Relaxed crystal structures

HgCdF4 (P4/mmm), relaxed in r2SCAN+rVV10:
{"group": "P4/mmm", "cell": {"a": 3.843, "c": 5.461}, "sites": [["Hg", "1a", 0, 0, 0], ["Cd", "1d", 0.5, 0.5, 0.5], ["F", "4i", 0, 0.5, 0.2581]]}

HgGaF5 (C2/c), relaxed in r2SCAN+rVV10:
{"group": "C2/c", "cell": {"a": 8.471, "b": 6.304, "c": 7.606, "beta": 112.96}, "sites": [["Hg", "4e", 0, 0.529, 0.25], ["Ga", "4a", 0, 0, 0], ["F", "4e", 0, 0.9445, 0.25], ["F", "8f", 0.0661, 0.7153, 0.9989], ["F", "8f", 0.7746, 0.9096, 0.8843]]}

CaGaF5 (C2/c), relaxed in r2SCAN+rVV10:
{"group": "C2/c", "cell": {"a": 8.891, "b": 6.381, "c": 7.529, "beta": 115.22}, "sites": [["Ca", "4e", 0, 0.5456, 0.25], ["Ga", "4a", 0, 0, 0], ["F", "4e", 0, 0.9254, 0.25], ["F", "8f", 0.015, 0.7072, 0.9719], ["F", "8f", 0.7727, 0.9763, 0.8817]]}

K2HgCdF6 (P21/c), relaxed in r2SCAN+rVV10:
{"group": "P2_1/n", "cell": {"a": 6.061, "b": 6.264, "c": 8.631, "beta": 89.99}, "sites": [["Hg", "2a", 0, 0, 0], ["Cd", "2d", 0, 0, 0.5], ["K", "4e", 0.5151, 0.9466, 0.25], ["F", "4e", 0.0945, 0.034, 0.2542], ["F", "4e", 0.6965, 0.2101, 0.0509], ["F", "4e", 0.2061, 0.2999, 0.952]]}

CaHg2Cd3F12 (Pmm2), relaxed in r2SCAN+rVV10:
{"group": "Pmm2", "cell": {"a": 3.834, "b": 5.435, "c": 11.513}, "sites": [["Hg", "1a", 0, 0, 0], ["Hg", "1d", 0.5, 0.5, 0.5022], ["Ca", "1a", 0, 0, 0.3331], ["Cd", "1a", 0, 0, 0.6693], ["Cd", "1d", 0.5, 0.5, 0.1674], ["Cd", "1d", 0.5, 0.5, 0.8333], ["F", "2h", 0.5, 0.2585, 0.0003], ["F", "2g", 0, 0.2416, 0.5021], ["F", "2g", 0, 0.2544, 0.1694], ["F", "2g", 0, 0.2546, 0.8312], ["F", "2h", 0.5, 0.2475, 0.3312], ["F", "2h", 0.5, 0.2455, 0.6712]]}

Hg2Cd3ZnF12 (Pmm2), relaxed in r2SCAN+rVV10:
{"group": "Pmm2", "cell": {"a": 3.822, "b": 5.374, "c": 11.219}, "sites": [["Hg", "1a", 0, 0, 0], ["Hg", "1d", 0.5, 0.5, 0.4872], ["Zn", "1a", 0, 0, 0.3272], ["Cd", "1a", 0, 0, 0.6561], ["Cd", "1d", 0.5, 0.5, 0.1703], ["Cd", "1d", 0.5, 0.5, 0.827], ["F", "2h", 0.5, 0.2592, -0.0007], ["F", "2g", 0, 0.2332, 0.4815], ["F", "2g", 0, 0.2457, 0.1771], ["F", "2g", 0, 0.2533, 0.8247], ["F", "2h", 0.5, 0.2275, 0.3256], ["F", "2h", 0.5, 0.2462, 0.6598]]}

HgCd2F6 (P3112), relaxed in r2SCAN+rVV10:
{"group": "P3_112", "cell": {"a": 6.635, "c": 9.384}, "sites": [["Hg", "3a", 0.1117, 0.8883, "1/3"], ["Cd", "3a", 0.4442, 0.5558, "1/3"], ["Cd", "3a", 0.7766, 0.2234, "1/3"], ["F", "6c", 0.1109, 0.8822, 0.5865], ["F", "6c", 0.4494, 0.5604, 0.5817], ["F", "6c", 0.7718, 0.2221, 0.5819]]}

Hg3Cd7F20 (C2/m), relaxed in r2SCAN+rVV10:
{"group": "C2/m", "cell": {"a": 6.627, "b": 19.14, "c": 6.628, "beta": 109.43}, "sites": [["Hg", "2a", 0, 0, 0], ["Hg", "4h", 0, 0.3005, 0.5], ["Cd", "4g", 0, 0.2, 0], ["Cd", "4g", 0, 0.4002, 0], ["Cd", "2d", 0, 0.5, 0.5], ["Cd", "4h", 0, 0.0993, 0.5], ["F", "4i", 0.3813, 0, 0.1277], ["F", "4i", 0.1276, 0, 0.3814], ["F", "8j", 0.3729, 0.1998, 0.1183], ["F", "8j", 0.3725, 0.3988, 0.1265], ["F", "8j", 0.1202, 0.198, 0.3701], ["F", "8j", 0.1268, 0.4018, 0.3728]]}

HgCd2F6 (P-6), relaxed in r2SCAN+rVV10:
{"group": "P-6", "cell": {"a": 6.004, "c": 3.44}, "sites": [["Cd", "1a", 0, 0, 0], ["Hg", "1d", "1/3", "2/3", 0.5], ["Cd", "1f", "2/3", "1/3", 0.5], ["F", "3j", 0.605, 0.0198, 0], ["F", "3k", 0.2549, -0.0033, 0.5]]}

CaHgCdF6 (P-6), relaxed in r2SCAN+rVV10:
{"group": "P-6", "cell": {"a": 5.999, "c": 3.478}, "sites": [["Ca", "1a", 0, 0, 0], ["Hg", "1d", "1/3", "2/3", 0.5], ["Cd", "1f", "2/3", "1/3", 0.5], ["F", "3j", 0.6067, 0.0196, 0], ["F", "3k", 0.256, -0.0031, 0.5]]}
